Relaxed point defects in MgMoN2 (P63/mmc)

Each is one defect in a periodic cell, named by the atoms that it adds and removes. Nearby atoms may have rearranged, and its site needn't be the most stable one. Unless it was free, the lattice is the bulk crystal's, which may come from another functional.

Mo in place of one N atom (Mg24Mo25N47, charge -2, atomic moments summing to 0.8 μB), loosely relaxed in r2SCAN+rVV10:
96
Lattice="8.7125 5.0302 0 0 10.0603 0 0 0 10.5056" pbc="T T T"
Mg 5.832 5.044 0.018
Mg 2.93 5.052 0.005
Mg 1.446 7.511 0.021
Mg 4.347 7.55 0.024
Mg 7.196 7.553 0.01
Mg 8.696 10.027 0.043
Mg 2.868 10.061 0.044
Mg 5.775 10.073 0.022
Mg 4.388 12.589 0.004
Mg 7.26 12.565 0.022
Mg 8.688 15.031 0.01
N 2.881 1.72 1.268
N 1.476 4.15 1.271
N 4.375 4.206 1.312
N 2.904 6.679 1.32
N 5.793 6.707 1.332
N 4.328 9.214 1.341
N 8.689 11.717 1.338
N 5.782 11.753 1.319
N 7.252 14.237 1.331
N 1.475 9.107 1.372
N 7.172 9.301 1.372
Mo 0.632 2.045 1.454
Mo 2.92 3.363 2.595
Mo 5.792 3.356 2.628
Mo 1.449 5.848 2.633
Mo 4.349 5.856 2.628
Mo 7.269 5.873 2.62
Mo 4.34 10.908 2.634
Mo 8.702 13.364 2.648
Mo 2.9 8.301 2.655
Mo 5.76 8.399 2.651
Mo 7.186 10.938 2.654
Mo 8.551 8.613 2.8
Mo 1.572 10.648 2.798
N 1.473 4.217 3.949
N 4.357 4.193 3.914
N 2.909 6.665 3.941
N 5.785 6.708 3.928
N 4.319 9.208 3.94
N 2.939 11.743 3.947
N 8.684 11.71 3.94
N 5.776 11.766 3.941
N 7.251 14.23 3.926
N 8.674 6.681 4.003
N 1.421 9.041 4.035
N 7.09 9.291 4.04
Mg 1.435 2.505 5.196
Mg 4.35 2.527 5.226
Mg 2.909 5.02 5.227
Mg 5.818 5.036 5.21
Mg 4.353 7.54 5.24
Mg 7.237 7.539 5.24
Mg 7.255 12.575 5.24
Mg 8.694 15.073 5.24
Mg 1.439 7.481 5.274
Mg 2.89 10.029 5.253
Mg 5.745 10.082 5.273
Mg 8.677 10.065 5.255
N 2.917 3.362 6.543
N 1.448 5.874 6.578
N 4.364 5.88 6.569
N 7.246 5.861 6.579
N 2.908 8.372 6.595
N 5.793 8.386 6.597
N 8.702 8.394 6.562
N 1.456 10.885 6.561
N 4.358 10.894 6.578
N 7.252 10.909 6.595
N 5.821 13.416 6.569
N 8.706 13.399 6.597
Mo 1.459 4.214 7.822
Mo 4.392 4.212 7.836
Mo 8.706 6.702 7.84
Mo 2.928 11.731 7.821
Mo 2.908 6.707 7.877
Mo 5.809 6.71 7.871
Mo 1.455 9.211 7.869
Mo 4.352 9.219 7.887
Mo 7.254 9.228 7.869
Mo 5.811 11.739 7.877
Mo 8.71 11.732 7.887
Mo 7.265 14.25 7.871
N 3.021 3.421 9.076
N 7.26 5.868 9.143
N 8.697 8.404 9.119
N 1.463 10.872 9.117
N 5.817 3.364 9.158
N 1.453 5.855 9.162
N 4.369 5.872 9.158
N 0.003 8.374 9.174
N 2.898 8.38 9.178
N 5.802 8.391 9.175
N 4.344 10.906 9.161
N 7.255 10.895 9.178
Mg 1.632 2.611 10.022

Mo in place of one Mg atom (Mg23Mo25N48, charge +2, atomic moments summing to 1.9 μB), loosely relaxed in r2SCAN+rVV10:
96
Lattice="8.7125 5.0302 0 0 10.0603 0 0 0 10.5056" pbc="T T T"
Mo 0 0.001 -0.001
Mg 4.357 2.516 -0.001
Mg 1.48 2.562 0
Mg 0.001 5.031 -0.001
Mg 2.907 5.033 0
Mg 1.473 7.511 0.006
Mg 4.357 7.546 -0.001
Mg 2.944 10.061 0.005
Mg 5.807 10.059 0
Mg 7.234 12.53 0
N 0.013 1.669 1.314
N 1.456 4.199 1.338
N 4.356 4.191 1.336
N 0.002 6.709 1.334
N 2.911 6.705 1.339
N 5.813 6.706 1.33
N 1.452 9.222 1.339
N 4.362 9.218 1.339
N 7.262 9.224 1.336
N 2.905 11.735 1.334
N 5.806 11.732 1.338
N 7.275 14.245 1.316
Mo 0.006 3.357 2.621
Mo 2.907 3.354 2.626
Mo 1.456 5.869 2.627
Mo 4.359 5.868 2.624
Mo 7.259 5.87 2.625
Mo 0.007 8.37 2.643
Mo 2.915 8.377 2.628
Mo 5.811 8.384 2.624
Mo 1.469 10.901 2.642
Mo 4.36 10.897 2.627
Mo 7.261 10.896 2.626
Mo 5.808 13.409 2.621
N 0.004 1.676 3.912
N 1.453 4.191 3.913
N 4.363 4.19 3.911
N 0.003 6.703 3.919
N 2.91 6.705 3.915
N 5.815 6.705 3.911
N 1.461 9.218 3.922
N 4.361 9.22 3.915
N 7.267 9.219 3.911
N 2.91 11.737 3.919
N 5.81 11.739 3.914
N 7.263 14.25 3.913
Mg 5.808 5.031 5.248
Mg 7.26 7.547 5.249
Mg 0 0.001 5.253
Mg 1.453 2.516 5.252
Mg 4.357 2.516 5.253
Mg 0.001 5.031 5.253
Mg 2.904 5.03 5.253
Mg 1.453 7.545 5.256
Mg 4.357 7.546 5.253
Mg 2.906 10.061 5.256
Mg 5.809 10.062 5.252
Mg 7.26 12.576 5.253
N 1.45 0.842 6.593
N 2.903 3.353 6.592
N 5.805 3.355 6.586
N 1.448 5.873 6.594
N 4.353 5.871 6.59
N 7.252 5.874 6.583
N 2.898 8.387 6.594
N 5.805 8.387 6.591
N 8.711 8.387 6.585
N 4.351 10.901 6.594
N 7.26 10.901 6.592
N 8.71 13.414 6.593
Mo 2.907 1.684 7.884
Mo 1.451 4.197 7.879
Mo 4.354 4.193 7.878
Mo 7.247 4.191 7.863
Mo 2.904 6.71 7.881
Mo 5.797 6.715 7.877
Mo 8.706 6.721 7.863
Mo 1.453 9.222 7.88
Mo 4.354 9.222 7.881
Mo 7.26 9.224 7.878
Mo 5.805 11.739 7.879
Mo 8.708 11.733 7.884
N 1.439 0.847 9.189
N 0 3.352 9.171
N 2.908 3.361 9.167
N 5.81 3.357 9.171
N 1.452 5.868 9.169
N 4.352 5.873 9.166
N 7.26 5.87 9.166
N 2.9 8.387 9.175
N 5.803 8.387 9.166
N 4.358 10.9 9.169
N 7.257 10.894 9.167
N 8.7 13.422 9.191
Mg 5.769 5.031 10.5
Mg 7.241 7.581 10.499

Mo in place of one Mg atom (Mg23Mo25N48, charge +3, atomic moments summing to 1 μB), loosely relaxed in r2SCAN+rVV10:
96
Lattice="8.7125 5.0302 0 0 10.0603 0 0 0 10.5056" pbc="T T T"
Mo 0 0.001 -0.001
Mg 1.477 2.558 0.002
Mg 0.001 5.031 -0.001
Mg 2.904 5.03 0
Mg 1.476 7.502 0.001
Mg 4.357 7.546 -0.001
Mg 7.238 7.59 -0.001
Mg 2.957 10.063 0.002
Mg 5.81 10.062 0
N 0.006 1.67 1.316
N 1.454 4.199 1.341
N 4.353 4.19 1.339
N 0.001 6.708 1.337
N 2.912 6.704 1.341
N 5.812 6.707 1.336
N 1.451 9.228 1.306
N 4.364 9.219 1.341
N 7.263 9.227 1.34
N 2.906 11.737 1.337
N 5.805 11.735 1.34
N 7.272 14.256 1.312
Mo 0.004 3.358 2.622
Mo 2.906 3.355 2.626
Mo 5.806 3.352 2.62
Mo 1.457 5.87 2.625
Mo 4.358 5.866 2.625
Mo 7.256 5.874 2.632
Mo 0.005 8.375 2.631
Mo 2.91 8.382 2.621
Mo 5.812 8.388 2.625
Mo 1.464 10.904 2.634
Mo 4.361 10.897 2.626
Mo 7.259 10.897 2.625
N 0.002 1.677 3.909
N 1.451 4.191 3.909
N 4.361 4.189 3.909
N 7.263 4.192 3.906
N 0.002 6.709 3.911
N 2.909 6.71 3.908
N 5.813 6.707 3.909
N 1.456 9.222 3.908
N 4.357 9.22 3.909
N 7.267 9.222 3.91
N 2.907 11.736 3.913
N 5.81 11.743 3.909
Mg 0.001 0 5.253
Mg 1.453 2.516 5.253
Mg 4.356 2.516 5.253
Mg 0.001 5.031 5.253
Mg 2.904 5.03 5.253
Mg 5.808 5.03 5.251
Mg 1.452 7.545 5.252
Mg 4.358 7.546 5.253
Mg 7.262 7.547 5.253
Mg 2.905 10.062 5.254
Mg 5.809 10.062 5.252
Mg 7.261 12.576 5.252
N 1.452 0.84 6.599
N 2.902 3.35 6.597
N 5.807 3.356 6.592
N 1.448 5.871 6.595
N 4.357 5.871 6.597
N 7.257 5.87 6.597
N 2.9 8.386 6.595
N 5.807 8.384 6.598
N 8.711 8.382 6.593
N 4.353 10.901 6.596
N 7.262 10.902 6.596
N 8.712 13.413 6.597
Mo 2.909 1.681 7.885
Mo 1.45 4.197 7.88
Mo 4.353 4.192 7.88
Mo 7.25 4.188 7.87
Mo 2.903 6.706 7.88
Mo 5.802 6.711 7.885
Mo 8.708 6.717 7.874
Mo 1.457 9.218 7.873
Mo 4.356 9.222 7.88
Mo 7.261 9.224 7.88
Mo 5.806 11.738 7.879
Mo 8.711 11.731 7.883
N 1.442 0.836 9.192
N 0 3.352 9.17
N 2.906 3.358 9.165
N 5.809 3.356 9.169
N 1.453 5.866 9.166
N 4.35 5.872 9.164
N 7.263 5.864 9.199
N 2.901 8.385 9.17
N 5.804 8.389 9.164
N 4.36 10.9 9.165
N 7.258 10.894 9.164
N 8.708 13.42 9.189
Mg 4.356 2.516 10.504
Mg 5.756 5.029 10.503
Mg 7.236 12.534 10.504

Mo in place of one Mg atom (Mg23Mo25N48, charge +1, atomic moments summing to 2.7 μB), loosely relaxed in r2SCAN+rVV10:
96
Lattice="8.7125 5.0302 0 0 10.0603 0 0 0 10.5056" pbc="T T T"
Mo 0.001 0.001 0
Mg 1.466 2.539 0
Mg 4.357 2.516 0
Mg 0 5.031 0
Mg 2.905 5.031 0
Mg 1.467 7.522 0
Mg 4.357 7.546 0
Mg 7.247 7.57 0
Mg 2.932 10.061 0.001
Mg 5.809 10.061 -0.001
Mg 7.248 12.553 -0.001
N 2.901 1.675 1.332
N 1.453 4.197 1.336
N 4.354 4.191 1.336
N 0.002 6.713 1.332
N 2.91 6.706 1.336
N 5.814 6.705 1.333
N 1.462 9.217 1.349
N 4.362 9.219 1.336
N 7.262 9.227 1.336
N 5.806 11.735 1.336
N 0.001 1.687 1.351
N 7.253 4.189 1.352
Mo 1.459 0.842 2.644
Mo 5.798 3.347 2.631
Mo 0.001 3.368 2.631
Mo 2.903 3.355 2.626
Mo 1.454 5.87 2.626
Mo 4.357 5.869 2.627
Mo 7.253 5.875 2.648
Mo 0.001 8.377 2.645
Mo 2.918 8.378 2.631
Mo 5.811 8.384 2.627
Mo 4.356 10.898 2.626
Mo 7.26 10.901 2.626
N 0.003 1.684 3.925
N 2.907 1.677 3.92
N 1.454 4.195 3.919
N 4.356 4.19 3.918
N 0.002 6.706 3.92
N 2.909 6.706 3.919
N 5.809 6.708 3.921
N 1.46 9.219 3.925
N 4.361 9.221 3.919
N 7.263 9.225 3.918
N 5.808 11.736 3.919
N 7.257 14.249 3.924
Mg 0.001 0.001 5.252
Mg 1.455 2.519 5.253
Mg 4.357 2.516 5.253
Mg 0.001 5.031 5.253
Mg 2.905 5.031 5.253
Mg 5.805 5.031 5.253
Mg 1.454 7.543 5.253
Mg 4.357 7.546 5.253
Mg 7.26 7.549 5.253
Mg 2.908 10.061 5.253
Mg 5.809 10.061 5.253
Mg 7.259 12.573 5.252
N 1.457 0.843 6.581
N 2.906 3.356 6.587
N 5.806 3.354 6.585
N 1.451 5.866 6.587
N 4.352 5.871 6.587
N 7.254 5.873 6.58
N 2.905 8.384 6.584
N 5.805 8.386 6.587
N 8.712 8.386 6.585
N 4.357 10.902 6.587
N 7.26 10.897 6.587
N 8.711 13.408 6.58
Mo 0 1.685 7.86
Mo 2.916 1.684 7.874
Mo 1.454 4.191 7.879
Mo 4.357 4.194 7.879
Mo 7.255 4.189 7.861
Mo 0.001 6.694 7.874
Mo 2.902 6.707 7.879
Mo 5.797 6.714 7.874
Mo 1.461 9.217 7.857
Mo 4.357 9.224 7.879
Mo 7.26 9.221 7.879
Mo 5.81 11.737 7.879
N 1.461 0.843 9.153
N -0.001 3.349 9.174
N 2.908 3.356 9.169
N 5.812 3.357 9.173
N 1.452 5.865 9.169
N 4.352 5.873 9.169
N 7.252 5.874 9.156
N 0.001 8.375 9.154
N 2.899 8.387 9.172
N 5.803 8.386 9.169
N 4.359 10.901 9.169
N 7.261 10.895 9.169
Mg 5.781 5.031 10.504

One N vacancy (Mg46Mo46N91, charge +1), loosely relaxed in r2SCAN+rVV10:
183
Lattice="10.1646 7.5452 0 -1.4521 7.5452 10.5056 7.2604 -2.5151 10.5056" pbc="T T T"
N 2.88 1.676 1.331
N 4.35 4.189 1.334
N 8.724 6.727 1.33
Mo 1.465 0.828 2.629
Mo 2.891 3.346 2.622
Mo 5.805 3.353 2.623
Mo 7.258 5.87 2.62
Mo 10.164 5.881 2.621
Mo 8.702 8.378 2.626
N 2.896 1.674 3.919
N 5.804 1.678 3.913
N 1.444 4.189 3.918
N 4.348 4.189 3.909
N 7.258 4.195 3.912
N 5.808 6.707 3.911
N 8.711 6.716 3.917
N 11.617 6.716 3.918
N 10.164 9.222 3.893
Mg 2.907 -0.001 5.258
Mg 1.446 2.513 5.253
Mg 4.355 2.516 5.253
Mg 7.26 2.516 5.252
Mg 2.903 5.031 5.254
Mg 5.805 5.029 5.251
Mg 8.711 5.03 5.253
Mg 11.618 5.03 5.253
Mg 7.257 7.543 5.257
Mg 10.163 7.551 5.253
Mg 8.718 10.056 5.253
N 4.356 0.839 6.588
N 7.26 0.838 6.589
N 2.903 3.355 6.585
N 5.808 3.352 6.587
N 8.713 3.352 6.586
N 1.45 5.871 6.588
N 4.355 5.869 6.586
N 7.259 5.867 6.585
N 10.164 5.869 6.585
N 13.071 5.869 6.587
N 5.807 8.384 6.585
N 8.712 8.382 6.585
N 11.616 8.383 6.585
N 10.164 10.9 6.585
Mo 2.899 1.68 7.876
Mo 5.808 1.677 7.879
Mo 8.712 1.677 7.878
Mo 1.451 4.19 7.876
Mo 4.355 4.193 7.877
Mo 7.26 4.191 7.878
Mo 10.165 4.193 7.876
Mo 13.07 4.191 7.877
Mo 2.903 6.707 7.878
Mo 5.807 6.706 7.876
Mo 8.712 6.706 7.876
Mo 11.615 6.706 7.876
Mo 14.521 6.707 7.879
Mo 4.357 9.222 7.876
Mo 7.26 9.221 7.875
Mo 10.163 9.222 7.876
Mo 8.712 11.731 7.876
N 4.345 0.845 9.167
N 7.26 0.828 9.183
N 10.175 0.845 9.167
N 2.901 3.356 9.166
N 5.806 3.353 9.169
N 8.714 3.354 9.169
N 11.618 3.356 9.165
N 1.449 5.868 9.17
N 4.355 5.869 9.167
N 7.259 5.869 9.166
N 10.164 5.869 9.167
N 13.069 5.87 9.169
N 15.982 5.874 9.184
N 2.904 8.386 9.169
N 5.808 8.383 9.166
N 8.712 8.383 9.166
N 11.613 8.384 9.165
N 7.259 10.896 9.165
N 10.164 10.897 9.166
N 8.712 13.402 9.167
Mg 5.76 0.028 10.464
Mg 8.76 0.029 10.465
Mg 4.35 2.525 10.502
Mg 7.261 2.522 10.497
Mg 10.17 2.525 10.502
Mg 13.066 2.513 10.499
Mg 2.905 5.03 10.5
Mg 5.808 5.034 10.5
Mg 8.712 5.035 10.5
Mg 11.614 5.031 10.499
Mg 14.515 5.026 10.497
Mg 1.457 7.543 10.498
Mg 4.359 7.545 10.5
Mg 7.261 7.546 10.501
Mg 10.162 7.547 10.501
Mg 13.057 7.546 10.502
Mg 2.915 10.061 10.503
Mg 5.809 10.058 10.501
Mg 8.712 10.059 10.501
Mg 11.616 10.059 10.501
Mg 7.255 12.564 10.503
Mg 10.168 12.564 10.503
Mg 8.712 15.035 10.465
N 5.82 1.656 11.836
N 8.699 1.657 11.837
N 4.358 4.192 11.84
N 7.26 4.194 11.838
N 10.163 4.192 11.84
N 13.065 4.19 11.837
N -0.012 6.728 11.837
N 2.906 6.706 11.838
N 5.809 6.708 11.84
N 8.712 6.708 11.84
N 11.617 6.707 11.839
N 14.545 6.707 11.835
N 4.355 9.222 11.84
N 7.261 9.224 11.841
N 10.166 9.224 11.84
N 13.075 9.219 11.839
N 5.806 11.737 11.84
N 8.712 11.742 11.839
N 11.619 11.738 11.84
Mo 7.258 0.853 13.133
Mo 5.81 3.355 13.126
Mo 8.71 3.355 13.126
Mo 11.613 3.352 13.128
Mo 1.454 5.872 13.126
Mo 4.357 5.869 13.129
Mo 7.26 5.871 13.129
Mo 10.165 5.87 13.128
Mo 13.069 5.867 13.125
Mo 2.901 8.382 13.127
Mo 5.808 8.385 13.13
Mo 8.713 8.385 13.13
Mo 11.619 8.384 13.129
Mo 14.533 8.377 13.126
Mo 7.26 10.902 13.129
Mo 10.165 10.901 13.129
Mo 13.071 10.898 13.128
N 5.816 1.674 14.423
N 4.358 4.192 14.418
N 7.26 4.191 14.418
N 10.163 4.191 14.418
N 2.903 6.708 14.418
N 5.808 6.708 14.42
N 8.713 6.707 14.42
N 11.619 6.706 14.417
N 14.529 6.702 14.422
N 7.26 9.225 14.42
N 10.167 9.224 14.418
N 13.076 9.22 14.414
N 8.713 11.745 14.415
N 11.619 11.74 14.417
Mg 7.26 2.52 15.763
Mg 5.809 5.031 15.757
Mg 8.712 5.032 15.757
Mg 11.615 5.03 15.757
Mg 4.356 7.547 15.757
Mg 7.261 7.547 15.757
Mg 10.165 7.546 15.756
Mg 13.068 7.545 15.758
Mg 8.714 10.062 15.756
Mg 11.619 10.061 15.755
Mg 14.521 10.062 15.758
Mg 13.071 12.576 15.757
N 5.807 3.354 17.093
N 4.358 5.87 17.095
N 7.259 5.87 17.095
N 10.162 5.87 17.093
N 8.713 8.384 17.093
N 11.617 8.384 17.09
N 14.52 8.383 17.089
N 10.166 10.9 17.091
N 13.07 10.901 17.092
Mo 7.26 4.192 18.385
Mo 5.808 6.707 18.384
Mo 8.713 6.707 18.385
Mo 10.17 9.224 18.381
Mo 13.068 9.221 18.381
Mo 14.521 11.737 18.384
N 7.25 5.875 19.69
N 11.619 8.384 19.671
N 13.071 10.898 19.674

One Mg vacancy (Mg45Mo46N92, charge -2), loosely relaxed in r2SCAN+rVV10:
183
Lattice="10.1646 7.5452 0 -1.4521 7.5452 10.5056 7.2604 -2.5151 10.5056" pbc="T T T"
N 2.899 1.674 1.332
N 4.361 4.191 1.333
N 8.69 6.693 1.394
Mo 1.444 0.834 2.627
Mo 2.904 3.352 2.627
Mo 5.81 3.353 2.626
Mo 10.165 5.879 2.628
Mo 8.721 8.378 2.628
Mo 7.258 5.867 2.65
N 2.906 1.678 3.921
N 5.81 1.676 3.918
N 1.46 4.197 3.927
N 4.358 4.192 3.921
N 7.26 4.183 3.93
N 5.801 6.71 3.929
N 8.713 6.707 3.938
N 11.616 6.707 3.937
N 10.165 9.222 3.937
Mg 2.905 0.001 5.252
Mg 1.456 2.514 5.254
Mg 4.357 2.516 5.251
Mg 7.261 2.513 5.255
Mg 2.906 5.031 5.255
Mg 5.81 5.03 5.256
Mg 8.714 5.03 5.255
Mg 11.614 5.029 5.253
Mg 4.356 7.545 5.253
Mg 7.262 7.547 5.255
Mg 10.166 7.546 5.258
Mg 8.712 10.06 5.253
N 4.356 0.848 6.579
N 7.261 0.839 6.583
N 2.907 3.355 6.588
N 5.81 3.354 6.589
N 8.712 3.354 6.589
N 1.453 5.868 6.584
N 4.358 5.867 6.589
N 7.261 5.869 6.592
N 10.163 5.867 6.593
N 13.06 5.865 6.581
N 5.808 8.382 6.588
N 8.712 8.384 6.593
N 11.62 8.383 6.591
N 10.172 10.893 6.581
Mo 2.909 1.679 7.882
Mo 5.81 1.672 7.88
Mo 8.713 1.672 7.879
Mo 1.451 4.193 7.88
Mo 4.358 4.191 7.883
Mo 7.261 4.19 7.883
Mo 10.165 4.189 7.884
Mo 13.072 4.191 7.88
Mo 2.901 6.708 7.879
Mo 5.808 6.707 7.883
Mo 8.715 6.708 7.884
Mo 11.618 6.705 7.883
Mo 14.52 6.707 7.858
Mo 4.356 9.22 7.88
Mo 7.257 9.224 7.882
Mo 10.17 9.222 7.882
Mo 8.713 11.734 7.858
N 15.95 5.881 9.113
N 8.712 13.388 9.113
N 4.366 0.83 9.171
N 7.261 0.83 9.173
N 10.155 0.829 9.17
N 8.711 3.349 9.176
N 2.907 3.356 9.176
N 5.811 3.35 9.176
N 11.617 3.351 9.176
N 1.446 5.873 9.173
N 4.354 5.869 9.175
N 7.26 5.869 9.177
N 10.166 5.866 9.178
N 13.08 5.864 9.171
N 2.892 8.381 9.17
N 5.804 8.385 9.177
N 8.713 8.389 9.175
N 11.622 8.385 9.176
N 7.261 10.911 9.171
N 10.163 10.911 9.171
Mg 5.862 -0.094 10.506
Mg 8.66 -0.093 10.506
Mg 4.363 2.498 10.506
Mg 7.261 2.491 10.51
Mg 10.16 2.496 10.506
Mg 13.084 2.522 10.509
Mg 2.886 5.039 10.509
Mg 5.804 5.026 10.507
Mg 8.715 5.024 10.507
Mg 11.638 5.027 10.506
Mg 14.628 5.029 10.506
Mg 1.345 7.546 10.505
Mg 4.335 7.548 10.506
Mg 10.169 7.549 10.505
Mg 13.087 7.536 10.502
Mg 7.258 7.551 10.505
Mg 2.889 10.053 10.502
Mg 5.813 10.079 10.505
Mg 8.712 10.084 10.502
Mg 11.61 10.077 10.505
Mg 7.313 12.668 10.506
Mg 10.111 12.669 10.505
N 5.81 1.664 11.841
N 8.712 1.664 11.841
N 4.351 4.19 11.835
N 7.261 4.186 11.836
N 10.169 4.19 11.835
N 13.081 4.194 11.842
N 2.893 6.711 11.84
N 5.807 6.708 11.834
N 8.713 6.706 11.835
N 11.62 6.706 11.836
N 14.528 6.702 11.839
N 4.357 9.224 11.835
N 7.262 9.226 11.836
N 10.163 9.225 11.836
N 13.067 9.219 11.835
N 5.818 11.745 11.842
N 8.712 11.745 11.838
N 11.607 11.745 11.84
N 7.261 -0.813 11.899
N 0.023 6.694 11.899
Mo 5.803 3.353 13.13
Mo 8.717 3.351 13.13
Mo 11.618 3.355 13.132
Mo 4.356 5.87 13.129
Mo 7.259 5.866 13.127
Mo 10.165 5.868 13.128
Mo 13.073 5.867 13.132
Mo 2.901 8.384 13.132
Mo 5.808 8.386 13.128
Mo 8.712 8.385 13.128
Mo 11.616 8.384 13.128
Mo 14.522 8.382 13.132
Mo 7.261 10.903 13.132
Mo 10.164 10.903 13.132
Mo 13.064 10.896 13.129
Mo 7.26 0.841 13.154
Mo 1.453 5.868 13.154
N 5.801 1.682 14.431
N 4.353 4.192 14.42
N 7.261 4.191 14.419
N 10.165 4.193 14.424
N 2.913 6.71 14.43
N 5.81 6.708 14.419
N 8.712 6.706 14.419
N 11.615 6.708 14.422
N 14.52 6.707 14.427
N 7.261 9.221 14.422
N 10.163 9.221 14.422
N 13.066 9.22 14.423
N 8.712 11.736 14.428
N 11.617 11.727 14.432
Mg 7.261 2.515 15.759
Mg 5.807 5.029 15.753
Mg 8.711 5.028 15.757
Mg 4.359 7.546 15.758
Mg 7.259 7.545 15.757
Mg 10.163 7.545 15.756
Mg 13.068 7.544 15.756
Mg 8.712 10.062 15.757
Mg 11.616 10.059 15.76
Mg 14.517 10.061 15.758
Mg 13.068 12.574 15.759
N 5.808 3.353 17.075
N 4.357 5.867 17.075
N 7.26 5.868 17.073
N 10.172 5.865 17.082
N 8.713 8.392 17.082
N 11.615 8.383 17.091
N 14.513 8.378 17.085
N 10.163 10.899 17.093
N 13.067 10.897 17.09
Mo 7.252 4.196 18.384
Mo 5.809 6.696 18.384
Mo 8.715 6.707 18.361
Mo 10.163 9.222 18.385
Mo 13.069 9.222 18.385
Mo 14.529 11.741 18.384
N 7.283 5.882 19.617
N 11.613 8.384 19.678
N 13.074 10.901 19.679

Mg in place of one Mo atom (Mg47Mo45N92, charge -3, atomic moments summing to 0.8 μB), relaxed in r2SCAN+rVV10:
184
Lattice="10.1646 7.5452 0 -1.4521 7.5452 10.5056 7.2604 -2.5151 10.5056" pbc="T T T"
Mg 0.027 0.015 0.082
N 2.966 1.712 1.323
N 4.383 4.213 1.331
N 8.711 6.705 1.333
Mg 1.455 0.841 2.627
Mo 2.928 3.362 2.627
Mo 5.829 3.363 2.627
Mo 10.174 5.848 2.627
Mo 7.271 5.873 2.627
Mo 8.7 8.4 2.627
N 2.967 1.713 3.931
N 5.841 1.685 3.923
N 1.454 4.203 3.919
N 4.383 4.213 3.923
N 7.277 4.195 3.925
N 11.619 6.639 3.931
N 5.814 6.713 3.923
N 8.711 6.705 3.92
N 10.107 9.258 3.931
Mg 2.882 0.015 5.171
Mg 1.454 2.488 5.17
Mg 4.361 2.516 5.235
Mg 7.267 2.517 5.247
Mg 2.905 5.018 5.239
Mg 5.818 5.033 5.245
Mg 8.727 5.038 5.239
Mg 11.619 5.029 5.236
Mg 4.359 7.54 5.247
Mg 7.274 7.549 5.239
Mg 10.192 7.561 5.17
Mg 8.712 10.062 5.235
N 4.357 0.834 6.588
N 7.262 0.836 6.588
N 2.902 3.354 6.587
N 5.811 3.353 6.588
N 8.714 3.353 6.589
N 1.453 5.867 6.586
N 4.357 5.867 6.587
N 7.263 5.868 6.587
N 10.164 5.87 6.589
N 13.072 5.87 6.588
N 5.809 8.38 6.588
N 8.715 8.379 6.588
N 11.618 8.383 6.586
N 10.169 10.899 6.588
Mo 2.904 1.675 7.873
Mo 5.81 1.674 7.88
Mo 8.714 1.674 7.882
Mo 1.454 4.191 7.878
Mo 4.357 4.19 7.878
Mo 7.262 4.19 7.881
Mo 10.166 4.191 7.879
Mo 13.071 4.191 7.879
Mo 2.904 6.706 7.881
Mo 5.81 6.703 7.88
Mo 8.716 6.706 7.878
Mo 11.62 6.707 7.874
Mo 14.522 6.706 7.879
Mo 4.358 9.218 7.883
Mo 7.262 9.22 7.878
Mo 10.167 9.221 7.873
Mo 8.715 11.738 7.879
N 4.356 0.838 9.17
N 7.265 0.838 9.171
N 10.162 0.837 9.172
N 2.905 3.353 9.17
N 5.81 3.353 9.172
N 8.714 3.352 9.174
N 11.617 3.353 9.173
N 1.455 5.871 9.17
N 4.357 5.868 9.173
N 7.262 5.867 9.173
N 10.166 5.867 9.172
N 13.069 5.866 9.171
N 15.975 5.865 9.17
N 2.904 8.379 9.172
N 5.809 8.381 9.173
N 8.713 8.382 9.171
N 11.616 8.382 9.169
N 7.262 10.899 9.171
N 10.165 10.898 9.17
N 8.712 13.416 9.171
Mg 5.807 0.001 10.523
Mg 4.351 2.516 10.512
Mg 7.261 2.503 10.521
Mg 10.166 2.503 10.521
Mg 13.079 2.518 10.515
Mg 2.894 5.036 10.52
Mg 5.804 5.027 10.514
Mg 8.713 5.023 10.512
Mg 11.62 5.026 10.512
Mg 14.535 5.036 10.519
Mg 4.347 7.548 10.522
Mg 7.259 7.541 10.511
Mg 10.164 7.54 10.506
Mg 13.067 7.544 10.508
Mg 2.909 10.061 10.526
Mg 5.815 10.063 10.514
Mg 8.715 10.057 10.509
Mg 11.615 10.057 10.507
Mg 7.275 12.584 10.52
Mg 10.167 12.574 10.523
Mg 8.714 -0.028 10.589
Mg 1.429 7.559 10.589
N 7.202 -0.803 11.828
N 5.785 1.696 11.837
N 8.714 1.687 11.84
N 4.35 4.192 11.837
N 7.258 4.193 11.837
N 10.168 4.193 11.837
N 13.075 4.198 11.836
N 0.003 6.638 11.828
N 2.913 6.702 11.84
N 5.813 6.704 11.837
N 8.712 6.701 11.836
N 11.609 6.705 11.835
N 14.493 6.716 11.835
N 4.389 9.23 11.837
N 7.27 9.213 11.835
N 10.163 9.205 11.834
N 13.056 9.218 11.834
N 5.825 11.74 11.835
N 8.712 11.707 11.836
N 11.62 11.707 11.836
Mo 7.241 0.846 13.132
Mo 5.799 3.358 13.132
Mo 8.712 3.351 13.132
Mo 11.628 3.359 13.132
Mo 1.447 5.848 13.133
Mo 4.353 5.87 13.132
Mo 7.259 5.865 13.132
Mo 10.162 5.865 13.132
Mo 13.062 5.874 13.132
Mo 2.923 8.399 13.133
Mo 5.818 8.384 13.133
Mo 8.714 8.375 13.132
Mo 11.61 8.377 13.133
Mo 14.504 8.39 13.132
Mo 7.269 10.89 13.132
Mo 10.165 10.878 13.132
Mo 13.061 10.89 13.132
N 5.785 1.696 14.427
N 4.349 4.192 14.428
N 7.257 4.193 14.428
N 10.168 4.194 14.428
N 2.913 6.702 14.425
N 5.813 6.705 14.428
N 8.711 6.701 14.429
N 11.609 6.704 14.43
N 14.493 6.716 14.429
N 7.269 9.213 14.43
N 10.162 9.205 14.431
N 13.056 9.219 14.431
N 8.712 11.707 14.429
N 11.62 11.707 14.429
Mg 7.261 2.504 15.744
Mg 4.348 7.549 15.745
Mg 13.06 12.582 15.745
Mg 5.805 5.028 15.752
Mg 8.712 5.022 15.754
Mg 7.257 7.541 15.757
Mg 10.162 7.538 15.758
Mg 13.067 7.544 15.754
Mg 8.714 10.056 15.756
Mg 11.615 10.057 15.755
Mg 14.517 10.063 15.752
N 5.811 3.354 17.093
N 4.358 5.869 17.092
N 7.262 5.867 17.094
N 10.165 5.866 17.094
N 8.713 8.38 17.095
N 11.616 8.381 17.094
N 14.521 8.383 17.093
N 10.165 10.897 17.094
N 13.07 10.899 17.094
Mo 7.262 4.193 18.389
Mo 5.812 6.705 18.389
Mo 8.712 6.703 18.391
Mo 10.164 9.22 18.389
Mo 13.069 9.221 18.386
Mo 14.525 11.737 18.386
N 7.261 5.867 19.678
N 11.618 8.382 19.678
N 13.071 10.899 19.678
